Relaxed surfaces of Ru3Ge2O10 (Cmmm)

Miller indices refer to the conventional cell with roughly a = 31.6 Å, b = 6.3 Å, c = 3.0 Å. A slab's termination, or an adsorbate's site, needn't be the most stable one. Unless it was free, the lattice is the bulk crystal's, which may come from another functional.

A (100) slab (4 Ge, 20 O and 6 Ru atoms), relaxed in RPBE:
30
Lattice="3.0576 0 0 0 6.435 0 0 0 29.8526" pbc="T T F"
O 0 0 7.155
Ge 1.529 0 8.214
O 1.529 2.028 8.28
O 1.529 4.407 8.28
Ge 0 3.218 8.586
O 0 0 9.637
O 0 3.218 10.41
Ru 0 0 11.622
O 1.529 1.269 11.65
O 1.529 5.167 11.65
Ru 1.529 3.218 11.714
O 0 3.218 12.96
O 0 0 13.621
Ru 1.529 0 14.926
O 1.529 1.953 14.926
Ru 0 3.218 14.926
O 1.529 4.482 14.926
O 0 0 16.232
O 0 3.218 16.892
Ru 1.529 3.218 18.138
Ru 0 0 18.23
O 1.529 1.269 18.203
O 1.529 5.167 18.203
O 0 3.218 19.442
O 0 0 20.216
Ge 0 3.218 21.266
Ge 1.529 0 21.639
O 1.529 2.028 21.572
O 1.529 4.407 21.572
O 0 0 22.697

A (100) slab with O added as an adsorbate (8 Ge, 41 O and 12 Ru atoms), relaxed in RPBE with the first 34 atoms held:
61
Lattice="6.1151 0 0 0 6.435 0 0 0 29.8526" pbc="T T F"
O 0 0 5.905
O 3.058 0 5.905
Ge 1.529 0 6.964
Ge 4.586 0 6.964
O 1.529 2.028 7.03
O 4.586 2.028 7.03
O 1.529 4.407 7.03
O 4.586 4.407 7.03
Ge 0 3.218 7.336
Ge 3.058 3.218 7.336
O 0 0 8.387
O 3.058 0 8.387
O 0 3.218 9.16
O 3.058 3.218 9.16
Ru 0 0 10.372
Ru 3.058 0 10.372
O 1.529 1.269 10.4
O 4.586 1.269 10.4
O 1.529 5.167 10.4
O 4.586 5.167 10.4
Ru 1.529 3.218 10.464
Ru 4.586 3.218 10.464
O 0 3.218 11.71
O 3.058 3.218 11.71
O 0 0 12.371
O 3.058 0 12.371
Ru 1.529 0 13.676
Ru 4.586 0 13.676
O 1.529 1.953 13.676
O 4.586 1.953 13.676
Ru 0 3.218 13.676
Ru 3.058 3.218 13.676
O 1.529 4.482 13.676
O 4.586 4.482 13.676
O 3.051 0 14.99
O 6.109 0 14.987
O 3.056 3.218 15.612
O 0.014 3.218 15.656
O 4.554 1.263 16.931
Ru 1.546 3.218 16.926
Ru 4.59 3.218 16.912
O 4.554 5.172 16.931
Ru 3.034 0 16.999
Ru 6.083 0 17.008
O 1.526 1.249 16.961
O 1.526 5.186 16.961
O 0.011 3.218 18.01
O 3.099 3.218 18.244
O 6.041 0 18.873
O 3.062 0 18.963
Ge 3.215 3.218 20.089
O 4.73 2.011 20.324
O 4.73 4.424 20.324
Ge 4.801 0 20.443
O 1.736 2.005 20.379
O 1.736 4.43 20.379
Ge 1.832 0 20.533
Ge 0.155 3.218 20.894
O 0.239 0 21.415
O 3.335 0 21.536
O 0.139 3.218 22.61

A (100) slab with O added as an adsorbate (8 Ge, 41 O and 12 Ru atoms), relaxed in RPBE with the first 34 atoms held:
61
Lattice="6.1151 0 0 0 6.435 0 0 0 29.8526" pbc="T T F"
O 0 0 5.905
O 3.058 0 5.905
Ge 1.529 0 6.964
Ge 4.586 0 6.964
O 1.529 2.028 7.03
O 4.586 2.028 7.03
O 1.529 4.407 7.03
O 4.586 4.407 7.03
Ge 0 3.218 7.336
Ge 3.058 3.218 7.336
O 0 0 8.387
O 3.058 0 8.387
O 0 3.218 9.16
O 3.058 3.218 9.16
Ru 0 0 10.372
Ru 3.058 0 10.372
O 1.529 1.269 10.4
O 4.586 1.269 10.4
O 1.529 5.167 10.4
O 4.586 5.167 10.4
Ru 1.529 3.218 10.464
Ru 4.586 3.218 10.464
O 0 3.218 11.71
O 3.058 3.218 11.71
O 0 0 12.371
O 3.058 0 12.371
Ru 1.529 0 13.676
Ru 4.586 0 13.676
O 1.529 1.953 13.676
O 4.586 1.953 13.676
Ru 0 3.218 13.676
Ru 3.058 3.218 13.676
O 1.529 4.482 13.676
O 4.586 4.482 13.676
O 0.003 0.011 14.98
O 3.062 0.011 14.977
O 3.054 3.186 15.645
O 6.111 3.189 15.647
Ru 1.524 3.196 16.892
Ru 4.574 3.206 16.894
O 1.546 5.148 16.904
O 4.604 5.147 16.9
O 1.543 1.244 16.986
O 4.608 1.253 16.988
Ru 0.025 6.407 16.968
Ru 3.086 6.411 16.969
O 3.021 3.261 18.243
O 6.103 3.269 18.181
O 3.093 6.296 18.915
O 0.014 6.256 18.984
O 1.395 1.943 20.003
Ge 6.014 3.103 19.993
Ge 3.116 3.028 20.06
O 4.551 1.907 20.223
O 4.565 4.32 20.281
Ge 4.422 6.272 20.341
Ge 1.277 0.088 20.432
O 1.048 4.333 20.898
O 2.855 0.049 21.368
O 5.877 0.106 21.471
O 2.253 3.768 21.507

A (100) slab with O added as an adsorbate (8 Ge, 41 O and 12 Ru atoms), relaxed in RPBE with the first 34 atoms held:
61
Lattice="6.1151 0 0 0 6.435 0 0 0 29.8526" pbc="T T F"
O 0 0 5.905
O 3.058 0 5.905
Ge 1.529 0 6.964
Ge 4.586 0 6.964
O 1.529 2.028 7.03
O 4.586 2.028 7.03
O 1.529 4.407 7.03
O 4.586 4.407 7.03
Ge 0 3.218 7.336
Ge 3.058 3.218 7.336
O 0 0 8.387
O 3.058 0 8.387
O 0 3.218 9.16
O 3.058 3.218 9.16
Ru 0 0 10.372
Ru 3.058 0 10.372
O 1.529 1.269 10.4
O 4.586 1.269 10.4
O 1.529 5.167 10.4
O 4.586 5.167 10.4
Ru 1.529 3.218 10.464
Ru 4.586 3.218 10.464
O 0 3.218 11.71
O 3.058 3.218 11.71
O 0 0 12.371
O 3.058 0 12.371
Ru 1.529 0 13.676
Ru 4.586 0 13.676
O 1.529 1.953 13.676
O 4.586 1.953 13.676
Ru 0 3.218 13.676
Ru 3.058 3.218 13.676
O 1.529 4.482 13.676
O 4.586 4.482 13.676
O 6.114 0.008 14.966
O 3.059 6.427 14.966
O 0.016 3.211 15.674
O 3.041 3.224 15.674
O 4.559 1.297 16.785
O 4.613 5.138 16.785
Ru 4.586 3.218 16.92
Ru 3.072 0.001 16.982
O 1.551 1.255 16.962
Ru 1.529 3.218 16.953
O 1.507 5.18 16.962
Ru 6.1 6.434 16.982
O 3.063 3.212 18.365
O 6.109 3.223 18.365
O 5.785 0.122 18.677
O 3.387 6.313 18.677
O 1.733 1.237 19.751
O 1.325 5.198 19.751
Ge 2.859 2.572 20.075
Ge 0.199 3.863 20.075
O 4.416 1.828 20.635
O 4.757 4.607 20.635
Ge 1.529 0 20.996
Ge 4.586 0 21.088
O 1.529 3.218 21.211
O 0.036 0.175 21.981
O 3.022 6.26 21.981

A (100) slab (8 Ge, 40 O and 12 Ru atoms), relaxed in RPBE with the first 34 atoms held:
60
Lattice="6.1151 0 0 0 6.435 0 0 0 29.8526" pbc="T T F"
O 0 0 5.905
O 3.058 0 5.905
Ge 1.529 0 6.964
Ge 4.586 0 6.964
O 1.529 2.028 7.03
O 4.586 2.028 7.03
O 1.529 4.407 7.03
O 4.586 4.407 7.03
Ge 0 3.218 7.336
Ge 3.058 3.218 7.336
O 0 0 8.387
O 3.058 0 8.387
O 0 3.218 9.16
O 3.058 3.218 9.16
Ru 0 0 10.372
Ru 3.058 0 10.372
O 1.529 1.269 10.4
O 4.586 1.269 10.4
O 1.529 5.167 10.4
O 4.586 5.167 10.4
Ru 1.529 3.218 10.464
Ru 4.586 3.218 10.464
O 0 3.218 11.71
O 3.058 3.218 11.71
O 0 0 12.371
O 3.058 0 12.371
Ru 1.529 0 13.676
Ru 4.586 0 13.676
O 1.529 1.953 13.676
O 4.586 1.953 13.676
Ru 0 3.218 13.676
Ru 3.058 3.218 13.676
O 1.529 4.482 13.676
O 4.586 4.482 13.676
O 3.056 6.434 14.981
O 6.114 6.434 14.981
O 0 3.216 15.642
O 3.057 3.216 15.642
Ru 1.529 3.215 16.889
Ru 4.587 3.215 16.889
O 1.523 1.265 16.952
O 4.58 1.266 16.951
O 1.522 5.165 16.953
O 4.58 5.164 16.953
Ru 3.049 6.433 16.979
Ru 6.106 6.433 16.98
O 0.004 3.215 18.193
O 3.061 3.215 18.193
O 6.104 0 18.964
O 3.046 6.434 18.966
Ge 0.016 3.215 20.017
Ge 3.073 3.217 20.017
O 1.546 2.027 20.326
O 4.604 2.026 20.324
O 1.548 4.407 20.32
O 4.605 4.405 20.32
Ge 1.567 6.432 20.388
Ge 4.623 6.434 20.388
O 0.038 6.432 21.445
O 3.096 6.432 21.447

A (100) slab with O2H added as an adsorbate (8 Ge, 1 H, 42 O and 12 Ru atoms), relaxed in RPBE with the first 34 atoms held:
63
Lattice="6.1151 0 0 0 6.435 0 0 0 29.8526" pbc="T T F"
O 0 0 5.905
O 3.058 0 5.905
Ge 1.529 0 6.964
Ge 4.586 0 6.964
O 1.529 2.028 7.03
O 4.586 2.028 7.03
O 1.529 4.407 7.03
O 4.586 4.407 7.03
Ge 0 3.218 7.336
Ge 3.058 3.218 7.336
O 0 0 8.387
O 3.058 0 8.387
O 0 3.218 9.16
O 3.058 3.218 9.16
Ru 0 0 10.372
Ru 3.058 0 10.372
O 1.529 1.269 10.4
O 4.586 1.269 10.4
O 1.529 5.167 10.4
O 4.586 5.167 10.4
Ru 1.529 3.218 10.464
Ru 4.586 3.218 10.464
O 0 3.218 11.71
O 3.058 3.218 11.71
O 0 0 12.371
O 3.058 0 12.371
Ru 1.529 0 13.676
Ru 4.586 0 13.676
O 1.529 1.953 13.676
O 4.586 1.953 13.676
Ru 0 3.218 13.676
Ru 3.058 3.218 13.676
O 1.529 4.482 13.676
O 4.586 4.482 13.676
O 0 6.433 14.979
O 3.058 6.433 14.97
O 0 3.22 15.637
O 3.057 3.218 15.665
Ru 3.057 0.001 16.95
O 1.525 1.264 16.939
O 4.59 1.264 16.939
Ru 1.504 3.217 16.914
Ru 4.611 3.217 16.914
O 1.527 5.17 16.947
O 4.588 5.17 16.948
Ru 0 0 16.968
O 3.057 3.204 18.148
O -0.001 3.217 18.246
O 0 0.013 18.947
O 3.057 0.013 18.921
Ge 3.057 3.211 19.981
O 1.559 2.004 20.247
O 4.554 2.004 20.247
Ge -0.001 3.233 20.21
O 1.579 4.426 20.222
O 4.533 4.427 20.223
Ge 1.559 0.006 20.322
Ge 4.551 0.006 20.323
O 3.055 6.433 21.415
O 6.112 6.364 21.404
O 6.113 3.145 22.199
H 0 5.123 22.313
O 6.114 4.295 22.953
